Relaxed structures: Pm-3m PrCd(100) on F-43m AlSb(100)

5 cells of PrCd(100) on 4 of AlSb(100), with [02-1] along [01-1]; the film is strained by +1.3% and +1.3% in the plane and −2.6% along its normal. The learned potential PET-MAD placed the film on the substrate, for up to three pairs of terminations. DFT then relaxed up to 6 Å on each side of the interface, with the rest of the substrate held and the rest of the film rigid, and the same atoms of each slab alone.

The interface (32 Al, 15 Cd, 15 Pr and 32 Sb atoms), relaxed in r2SCAN+rVV10:
94
Lattice="0 8.7189 0 -8.7189 0 0 0 0 50.4" pbc="T T F"
Sb -2.275 0.003 7.563
Sb -6.635 4.363 7.563
Al -2.163 1.557 9.572
Al -6.527 2.814 9.577
Al -6.522 5.917 9.572
Al -2.167 7.173 9.577
Sb -8.706 2.181 10.973
Sb -4.342 2.196 10.966
Sb -4.346 6.54 10.973
Sb -8.702 6.556 10.966
Al -8.699 0.006 12.529
Al -4.381 0.01 12.518
Al -4.339 4.366 12.529
Al -0.022 4.369 12.518
Sb -6.539 0 14.058
Sb -2.18 0 14.058
Sb -6.539 4.359 14.058
Sb -2.18 4.359 14.058
Al -6.539 2.18 15.599
Al -2.18 2.18 15.599
Al -6.539 6.539 15.599
Al -2.18 6.539 15.599
Sb -4.359 2.18 17.14
Sb 0 2.18 17.14
Sb -4.359 6.539 17.14
Sb 0 6.539 17.14
Al -4.359 0 18.681
Al 0 0 18.681
Al -4.359 4.359 18.681
Al 0 4.359 18.681
Sb -6.539 0 20.223
Sb -2.18 0 20.223
Sb -6.539 4.359 20.223
Sb -2.18 4.359 20.223
Al -6.539 2.18 21.764
Al -2.18 2.18 21.764
Al -6.539 6.539 21.764
Al -2.18 6.539 21.764
Sb -4.359 2.18 23.305
Sb 0 2.18 23.305
Sb -4.359 6.539 23.305
Sb 0 6.539 23.305
Al -4.359 0 24.847
Al 0 0 24.847
Al -4.359 4.359 24.847
Al 0 4.359 24.847
Sb -6.539 0 26.388
Sb -2.18 0 26.388
Sb -6.539 4.359 26.388
Sb -2.18 4.359 26.388
Al -6.662 2.135 27.907
Al -2.067 2.225 27.908
Al -2.094 6.513 27.958
Al -6.626 6.564 27.959
Sb -4.366 2.191 29.148
Sb -4.359 6.54 29.382
Sb -0.005 2.172 29.664
Sb -0.001 6.545 29.758
Al -3.893 0.066 30.741
Al -4.838 4.308 30.758
Al -1.087 0.11 31.197
Al -7.663 4.256 31.172
Sb -6.003 1.157 32.178
Sb -2.723 3.147 32.18
Pr -2.033 6.09 32.619
Pr -6.715 6.941 32.657
Pr -8.707 2.184 33.314
Pr -3.288 0.472 33.735
Pr -5.425 3.839 33.737
Cd -8.19 4.999 35.145
Cd -0.525 8.034 35.126
Cd -6.243 0.943 35.207
Cd -2.472 3.369 35.207
Cd -4.356 6.517 35.193
Pr 0 2.155 37.039
Pr -3.375 0.549 37.058
Pr -5.344 3.767 37.057
Pr -1.85 5.775 37.113
Pr -6.869 7.261 37.115
Cd -6.103 1.286 38.984
Cd -2.615 3.03 38.984
Cd -7.846 4.774 38.984
Cd -4.359 6.518 38.984
Cd -0.871 8.261 38.984
Pr -3.489 0.404 40.95
Pr -0.001 2.148 40.95
Pr -5.232 3.891 40.95
Pr -1.745 5.635 40.95
Pr -6.976 7.379 40.95
Cd -6.101 1.276 42.774
Cd -2.614 3.02 42.774
Cd -7.845 4.764 42.774
Cd -4.358 6.508 42.774
Cd -0.87 8.251 42.774

The strained slab of Pm-3m PrCd(100) alone (15 Cd and 15 Pr atoms), relaxed in r2SCAN+rVV10:
30
Lattice="0 8.7189 0 -8.7189 0 0 0 0 23.04" pbc="T T F"
Pr -3.475 0.429 7.028
Pr -8.71 2.172 7.029
Pr -5.228 3.913 7.031
Pr -1.741 5.658 7.027
Pr -6.968 7.401 7.026
Cd -6.093 1.29 8.738
Cd -2.607 3.045 8.739
Cd -7.846 4.792 8.741
Cd -4.354 6.535 8.739
Cd -0.861 8.27 8.74
Pr -3.478 0.428 10.64
Pr -8.71 2.17 10.638
Pr -5.226 3.914 10.636
Pr -1.74 5.658 10.642
Pr -6.967 7.401 10.643
Cd -6.097 1.301 12.496
Cd -2.609 3.045 12.496
Cd -7.84 4.788 12.496
Cd -4.353 6.532 12.496
Cd -0.865 8.276 12.496
Pr -3.482 0.418 14.461
Pr -8.714 2.162 14.461
Pr -5.226 3.906 14.461
Pr -1.739 5.65 14.461
Pr -6.97 7.393 14.461
Cd -6.095 1.291 16.286
Cd -2.608 3.034 16.286
Cd -7.839 4.778 16.286
Cd -4.352 6.522 16.286
Cd -0.864 8.266 16.286

The interface (32 Al, 15 Cd, 15 Pr and 32 Sb atoms), relaxed in r2SCAN+rVV10:
94
Lattice="0 8.7189 0 -8.7189 0 0 0 0 48" pbc="T T F"
Sb -6.259 0.012 7.234
Sb -2.444 0.012 7.228
Sb -6.804 4.372 7.228
Sb -1.899 4.371 7.234
Al -8.712 0.039 7.967
Al -4.352 4.399 7.967
Al -6.523 2.194 8.814
Al -2.176 2.189 8.815
Al -6.535 6.549 8.815
Al -2.163 6.553 8.814
Sb -8.709 2.143 10.406
Sb -4.35 2.217 10.412
Sb -4.349 6.503 10.406
Sb -8.709 6.577 10.412
Al -4.359 0 11.944
Al 0 0 11.944
Al -4.359 4.359 11.944
Al 0 4.359 11.944
Sb -6.539 0 13.486
Sb -2.18 0 13.486
Sb -6.539 4.359 13.486
Sb -2.18 4.359 13.486
Al -6.539 2.18 15.027
Al -2.18 2.18 15.027
Al -6.539 6.539 15.027
Al -2.18 6.539 15.027
Sb -4.359 2.18 16.568
Sb 0 2.18 16.568
Sb -4.359 6.539 16.568
Sb 0 6.539 16.568
Al -4.359 0 18.11
Al 0 0 18.11
Al -4.359 4.359 18.11
Al 0 4.359 18.11
Sb -6.539 0 19.651
Sb -2.18 0 19.651
Sb -6.539 4.359 19.651
Sb -2.18 4.359 19.651
Al -6.539 2.18 21.192
Al -2.18 2.18 21.192
Al -6.539 6.539 21.192
Al -2.18 6.539 21.192
Sb -4.359 2.18 22.733
Sb 0 2.18 22.733
Sb -4.359 6.539 22.733
Sb 0 6.539 22.733
Al -4.359 0 24.275
Al 0 0 24.275
Al -4.359 4.359 24.275
Al 0 4.359 24.275
Sb -2.184 4.405 25.78
Sb -2.175 8.674 25.78
Sb -6.547 4.41 25.865
Sb -6.531 8.668 25.865
Al -2.179 2.18 27.201
Al -6.54 2.179 27.343
Al -2.179 6.54 27.394
Al -6.539 6.538 27.551
Sb -0.1 1.984 28.797
Sb -4.259 2.371 28.796
Sb -4.265 6.538 29.098
Sb -0.093 6.532 29.098
Al -5.418 0.32 30.116
Al -7.658 4.031 30.121
Pr -1.994 4.443 30.704
Pr -2.361 8.628 30.699
Pr -6.541 6.537 31.347
Pr -8.12 1.217 31.716
Pr -4.951 3.133 31.717
Cd -5.198 0.235 33.036
Cd -7.871 4.114 33.041
Cd -2.18 2.171 33.223
Cd -3.775 5.915 33.236
Cd -0.586 7.157 33.237
Pr -8.097 1.194 35.007
Pr -4.982 3.154 35.006
Pr -1.404 4.694 35.12
Pr -6.539 6.536 35.052
Pr -2.956 8.372 35.125
Cd -5.667 0.432 36.949
Cd -2.18 2.175 36.949
Cd -7.411 3.919 36.949
Cd -3.924 5.663 36.949
Cd -0.436 7.407 36.949
Pr -8.284 1.293 38.915
Pr -4.797 3.037 38.915
Pr -1.309 4.78 38.915
Pr -6.541 6.524 38.915
Pr -3.053 8.268 38.915
Cd -5.666 0.421 40.739
Cd -2.179 2.165 40.739
Cd -7.41 3.909 40.739
Cd -3.922 5.653 40.739
Cd -0.435 7.397 40.739

The interface (32 Al, 15 Cd, 15 Pr and 32 Sb atoms), relaxed in r2SCAN+rVV10:
94
Lattice="0 8.7189 0 -8.7189 0 0 0 0 48" pbc="T T F"
Sb -6.259 0.012 7.405
Sb -2.444 0.012 7.399
Sb -6.804 4.372 7.399
Sb -1.899 4.371 7.405
Al -8.712 0.039 8.138
Al -4.352 4.399 8.138
Al -6.523 2.194 8.985
Al -2.176 2.189 8.986
Al -6.535 6.549 8.986
Al -2.163 6.553 8.985
Sb -8.709 2.143 10.577
Sb -4.35 2.217 10.583
Sb -4.349 6.503 10.577
Sb -8.709 6.577 10.583
Al -4.359 0 12.115
Al 0 0 12.115
Al -4.359 4.359 12.115
Al 0 4.359 12.115
Sb -6.539 0 13.657
Sb -2.18 0 13.657
Sb -6.539 4.359 13.657
Sb -2.18 4.359 13.657
Al -6.539 2.18 15.198
Al -2.18 2.18 15.198
Al -6.539 6.539 15.198
Al -2.18 6.539 15.198
Sb -4.359 2.18 16.739
Sb 0 2.18 16.739
Sb -4.359 6.539 16.739
Sb 0 6.539 16.739
Al -4.359 0 18.281
Al 0 0 18.281
Al -4.359 4.359 18.281
Al 0 4.359 18.281
Sb -6.539 0 19.822
Sb -2.18 0 19.822
Sb -6.539 4.359 19.822
Sb -2.18 4.359 19.822
Al -6.539 2.18 21.363
Al -2.18 2.18 21.363
Al -6.539 6.539 21.363
Al -2.18 6.539 21.363
Sb -4.359 2.18 22.904
Sb 0 2.18 22.904
Sb -4.359 6.539 22.904
Sb 0 6.539 22.904
Al -4.359 0 24.446
Al 0 0 24.446
Al -4.359 4.359 24.446
Al 0 4.359 24.446
Sb -6.512 0.016 25.976
Sb -2.224 0.033 25.996
Sb -6.526 4.345 25.959
Sb -2.202 4.391 26.008
Al -6.467 2.194 27.53
Al -6.476 6.526 27.465
Al -2.245 2.211 27.554
Al -2.3 6.585 27.55
Sb -8.704 2.027 28.915
Sb -8.715 6.627 28.893
Sb -4.447 6.49 29.245
Sb -4.382 2.432 29.257
Al -5.317 0.084 30.254
Al -8.524 4.356 30.262
Cd -5.755 4.47 30.969
Cd -7.952 8.443 30.998
Cd -1.793 6.667 31.33
Cd -3.093 0.871 31.595
Cd -0.575 2.26 31.772
Pr -6.244 1.777 32.936
Pr -4.698 7.037 32.878
Pr -2.945 3.841 32.987
Pr -8.045 5.287 33.203
Pr -1.096 8.693 33.741
Cd -0.188 2.784 35.043
Cd -3.855 1.038 35.055
Cd -5.451 4.431 35.126
Cd -7.005 7.962 35.101
Cd -2.098 6.07 35.163
Pr -1.104 0.087 36.948
Pr -6.335 1.831 36.948
Pr -2.847 3.575 36.948
Pr -8.079 5.319 36.948
Pr -4.591 7.062 36.948
Cd -3.717 0.957 38.959
Cd -0.229 2.7 38.959
Cd -5.461 4.444 38.959
Cd -1.973 6.188 38.959
Cd -7.204 7.932 38.959
Pr -1.102 0.08 40.707
Pr -6.333 1.824 40.707
Pr -2.846 3.568 40.707
Pr -8.077 5.312 40.707
Pr -4.59 7.055 40.707

The strained slab of Pm-3m PrCd(100) alone (15 Cd and 15 Pr atoms), relaxed in r2SCAN+rVV10:
30
Lattice="0 8.7189 0 -8.7189 0 0 0 0 23.04" pbc="T T F"
Cd -3.837 0.986 6.871
Cd -0.281 2.726 6.861
Cd -5.578 4.487 6.859
Cd -2.09 6.297 6.856
Cd -7.301 8.032 6.875
Pr -1.207 0.152 8.69
Pr -6.419 1.896 8.705
Pr -2.931 3.634 8.652
Pr -8.189 5.384 8.664
Pr -4.702 7.103 8.686
Cd -3.811 1.028 10.652
Cd -0.338 2.775 10.652
Cd -5.562 4.511 10.651
Cd -2.077 6.246 10.651
Cd -7.31 7.989 10.654
Pr -1.205 0.151 12.517
Pr -6.436 1.895 12.517
Pr -2.948 3.638 12.517
Pr -8.18 5.382 12.517
Pr -4.692 7.126 12.517
Cd -3.818 1.02 14.528
Cd -0.33 2.764 14.528
Cd -5.562 4.508 14.528
Cd -2.074 6.252 14.528
Cd -7.305 7.995 14.528
Pr -1.203 0.144 16.275
Pr -6.434 1.888 16.275
Pr -2.947 3.631 16.275
Pr -8.178 5.375 16.275
Pr -4.691 7.119 16.275
